Relaxed structures from a DFT study of an adlayer of P(CH3)3 on Al-terminated θ-CuAl2(001)

They can include metastable forms and reference structures, such as a clean host or a free molecule. Learned potentials proposed many of the starting structures, and made any amorphous part.

A slab (Al64C15Cu24H45P5), relaxed in rev-vdW-DF2 with the first 48 atoms held:
153
Lattice="12.0884 0 0 0 12.0884 0 0 0 25" pbc="T T F"
Al 3.979 0.957 6
Al 10.023 0.957 6
Al 0.957 2.065 6
Al 7.001 2.065 6
Al 5.088 3.979 6
Al 11.132 3.979 6
Al 2.065 5.088 6
Al 8.11 5.088 6
Al 3.979 7.001 6
Al 10.023 7.001 6
Al 0.957 8.11 6
Al 7.001 8.11 6
Al 5.088 10.023 6
Al 11.132 10.023 6
Al 2.065 11.132 6
Al 8.11 11.132 6
Cu 0 0 7.218
Cu 6.044 0 7.218
Cu 3.022 3.022 7.218
Cu 9.066 3.022 7.218
Cu 0 6.044 7.218
Cu 6.044 6.044 7.218
Cu 3.022 9.066 7.218
Cu 9.066 9.066 7.218
Al 2.065 0.957 8.435
Al 8.11 0.957 8.435
Al 5.088 2.065 8.435
Al 11.132 2.065 8.435
Al 0.957 3.979 8.435
Al 7.001 3.979 8.435
Al 3.979 5.088 8.435
Al 10.023 5.088 8.435
Al 2.065 7.001 8.435
Al 8.11 7.001 8.435
Al 5.088 8.11 8.435
Al 11.132 8.11 8.435
Al 0.957 10.023 8.435
Al 7.001 10.023 8.435
Al 3.979 11.132 8.435
Al 10.023 11.132 8.435
Cu 0 0 9.653
Cu 6.044 0 9.653
Cu 3.022 3.022 9.653
Cu 9.066 3.022 9.653
Cu 0 6.044 9.653
Cu 6.044 6.044 9.653
Cu 3.022 9.066 9.653
Cu 9.066 9.066 9.653
Al 3.932 0.926 10.796
Al 10.014 0.954 10.804
Al 0.928 2.085 10.796
Al 7.009 2.061 10.823
Al 5.109 3.966 10.781
Al 11.132 3.979 10.813
Al 2.074 5.109 10.837
Al 8.151 5.12 10.805
Al 3.983 7.01 10.846
Al 0.948 8.129 10.805
Al 6.991 8.137 10.801
Al 5.097 10.022 10.804
Al 11.142 10.026 10.824
Al 8.118 11.151 10.794
Al 10.05 7.013 10.855
Al 2.051 11.122 10.851
Cu 6.051 0.027 12.119
Cu 2.981 3.05 12.12
Cu 9.046 3.012 12.125
Cu 0.017 6.052 12.143
Cu 6.068 6.081 12.119
Cu 9.08 9.085 12.123
Cu 12.077 12.081 12.132
Cu 3.046 9.079 12.172
Al 5.082 2.133 13.006
Al 11.187 2.157 13.043
Al 6.951 3.964 13.031
Al 6.91 9.963 13.018
Al 9.868 11.278 13.022
Al 2.079 0.965 13.08
Al 3.98 5.12 13.054
Al 2.106 6.994 13.087
Al 8.209 6.955 13.059
Al 11.26 8.254 13.077
Al 3.985 11.175 13.098
Al 0.981 4.018 13.245
Al 10.062 5.049 13.171
Al 8.006 1.05 13.288
Al 5.071 8.06 13.273
Al 1.059 10.116 13.29
H 11.72 0.532 15.499
P 7.46 1.331 15.735
P 1.219 4.299 15.718
H 7.238 6.109 15.729
P 1.092 10.68 15.749
H 5.702 5.228 15.837
H 1.081 6.709 15.81
P 5.36 7.638 15.761
H 10.832 11.124 15.839
H 5.287 0.262 15.888
H 5.145 2.032 15.93
H 7.419 8.908 15.933
H 3.569 4.808 16.073
H 11.59 5.956 16.078
C 11.719 11.712 16.118
H 2.623 0.426 16.194
H 7.436 3.719 16.168
C 6.251 6.101 16.22
C 5.723 1.178 16.312
H 9.075 3.049 16.299
H 3.21 3.09 16.347
H 11.304 3.054 16.302
C 0.571 5.893 16.338
H 6.002 9.906 16.327
H 8.192 11.162 16.311
C 2.854 4.114 16.534
H 11.907 8.768 16.482
C 6.463 8.919 16.478
H 0.691 2.114 16.626
C 8.019 2.873 16.553
H 3.369 10.957 16.582
C 0.235 3.108 16.709
H 3.199 6.993 16.707
C 2.44 11.539 16.667
C 8.289 0.064 16.778
H 9.356 0.309 16.84
H 1.533 8.563 16.908
C 0.709 9.28 16.874
C 4.002 7.68 17.001
H 3.6 8.701 17.035
H 11.677 11.964 17.191
H 6.376 6.037 17.313
H 9.427 8.337 17.348
H 5.673 1.15 17.414
H 0.701 5.996 17.428
H 9.336 5.505 17.498
H 7.904 2.808 17.648
H 2.793 4.292 17.62
H 6.633 8.733 17.55
H 2.176 11.669 17.73
H 7.861 0.044 17.793
H 0.204 3.409 17.769
H 0.505 9.651 17.892
H 4.378 7.411 18.001
C 9.546 8.389 18.441
C 9.499 5.59 18.583
H 10.617 8.298 18.683
H 10.581 5.686 18.773
H 9.186 9.374 18.773
H 9.134 4.665 19.054
P 8.558 7.043 19.238
C 9.276 7.119 20.943
H 10.378 7.096 20.927
H 8.947 8.043 21.441
H 8.911 6.269 21.537

A slab (Al64C15Cu24H45P5), relaxed in rev-vdW-DF2 with the first 48 atoms held:
153
Lattice="12.0884 0 0 0 12.0884 0 0 0 25" pbc="T T F"
Al 3.979 0.957 6
Al 10.023 0.957 6
Al 0.957 2.065 6
Al 7.001 2.065 6
Al 5.088 3.979 6
Al 11.132 3.979 6
Al 2.065 5.088 6
Al 8.11 5.088 6
Al 3.979 7.001 6
Al 10.023 7.001 6
Al 0.957 8.11 6
Al 7.001 8.11 6
Al 5.088 10.023 6
Al 11.132 10.023 6
Al 2.065 11.132 6
Al 8.11 11.132 6
Cu 0 0 7.218
Cu 6.044 0 7.218
Cu 3.022 3.022 7.218
Cu 9.066 3.022 7.218
Cu 0 6.044 7.218
Cu 6.044 6.044 7.218
Cu 3.022 9.066 7.218
Cu 9.066 9.066 7.218
Al 2.065 0.957 8.435
Al 8.11 0.957 8.435
Al 5.088 2.065 8.435
Al 11.132 2.065 8.435
Al 0.957 3.979 8.435
Al 7.001 3.979 8.435
Al 3.979 5.088 8.435
Al 10.023 5.088 8.435
Al 2.065 7.001 8.435
Al 8.11 7.001 8.435
Al 5.088 8.11 8.435
Al 11.132 8.11 8.435
Al 0.957 10.023 8.435
Al 7.001 10.023 8.435
Al 3.979 11.132 8.435
Al 10.023 11.132 8.435
Cu 0 0 9.653
Cu 6.044 0 9.653
Cu 3.022 3.022 9.653
Cu 9.066 3.022 9.653
Cu 0 6.044 9.653
Cu 6.044 6.044 9.653
Cu 3.022 9.066 9.653
Cu 9.066 9.066 9.653
Al 3.956 0.93 10.803
Al 9.992 0.931 10.788
Al 0.931 2.074 10.797
Al 7.025 2.059 10.85
Al 5.132 3.956 10.791
Al 11.12 3.974 10.846
Al 2.093 5.108 10.794
Al 8.12 5.093 10.809
Al 3.992 7.002 10.836
Al 10.007 6.986 10.792
Al 0.927 8.113 10.811
Al 6.996 8.112 10.832
Al 5.109 10.001 10.788
Al 11.111 10.005 10.844
Al 2.06 11.123 10.824
Al 8.096 11.131 10.815
Cu 6.034 0.018 12.121
Cu 3.026 2.993 12.103
Cu 12.086 6.019 12.113
Cu 6.05 6.07 12.139
Cu 3.021 9.037 12.128
Cu 9.043 9.069 12.131
Cu 12.063 12.036 12.127
Cu 9.077 3.016 12.184
Al 5.145 2.167 13.025
Al 0.948 3.909 13.044
Al 3.947 5.08 13.049
Al 8.245 6.876 13.048
Al 6.877 9.943 13.047
Al 9.844 11.275 13.049
Al 2.075 0.899 13.084
Al 11.18 2.035 13.061
Al 2.086 6.945 13.079
Al 11.082 8.054 13.146
Al 0.877 9.907 13.078
Al 3.937 11.13 13.063
Al 7.031 4.037 13.15
Al 7.967 1.058 13.332
Al 10.143 5.017 13.291
Al 5.016 8.052 13.255
H 5.805 11.219 15.596
H 4.878 0.637 15.75
P 10.708 4.807 15.712
P 4.87 7.731 15.721
H 11.758 11.309 15.729
P 7.287 1.029 15.783
H 1.009 5.228 15.829
C 5.752 0.091 16.132
H 2.584 1.649 16.08
H 10.004 2.518 16.051
H 2.316 3.395 16.141
H 5.168 5.355 16.117
H 0.08 6.718 16.116
H 7.246 7.449 16.102
H 11.764 2.672 16.176
H 6.777 9.156 16.227
H 3.869 9.9 16.16
H 6.285 3.164 16.349
C 0.126 5.641 16.34
H 3.457 5.827 16.253
H 2.674 8.591 16.306
H 8.557 11.139 16.309
H 8.419 5.227 16.435
C 10.812 3.137 16.464
C 4.483 6.12 16.515
H 9.411 6.699 16.46
C 6.483 8.133 16.501
C 3.709 8.881 16.544
H 1.268 11.507 16.462
H 9.926 9.217 16.613
H 9.493 0.498 16.715
C 2.787 2.556 16.674
H 3.876 2.727 16.697
C 9.404 5.629 16.712
C 0.226 11.22 16.677
C 8.492 0.05 16.764
C 7.042 2.526 16.826
H 7.979 3.091 16.898
H 5.644 12.006 17.215
P 0.179 9.467 17.262
H 0.22 5.495 17.429
H 11.895 11.921 17.419
H 10.745 3.177 17.563
H 4.59 6.185 17.61
H 6.43 8.036 17.598
H 3.851 8.868 17.638
C 10.455 9.272 17.577
H 6.713 2.242 17.84
H 9.576 5.5 17.793
H 8.175 12.049 17.815
H 10.281 8.329 18.117
H 10.041 10.103 18.172
P 2.073 2.373 18.369
H 3.009 0.112 18.459
H 2.418 4.763 18.792
H 4.26 1.318 18.893
C 3.198 1.046 19.01
H 3.952 3.868 19.009
C 0.744 9.725 19.013
H 1.81 9.996 19.02
C 2.864 3.838 19.186
H 0.175 10.521 19.52
H 0.632 8.788 19.579
H 2.991 0.86 20.074
H 2.677 3.805 20.269
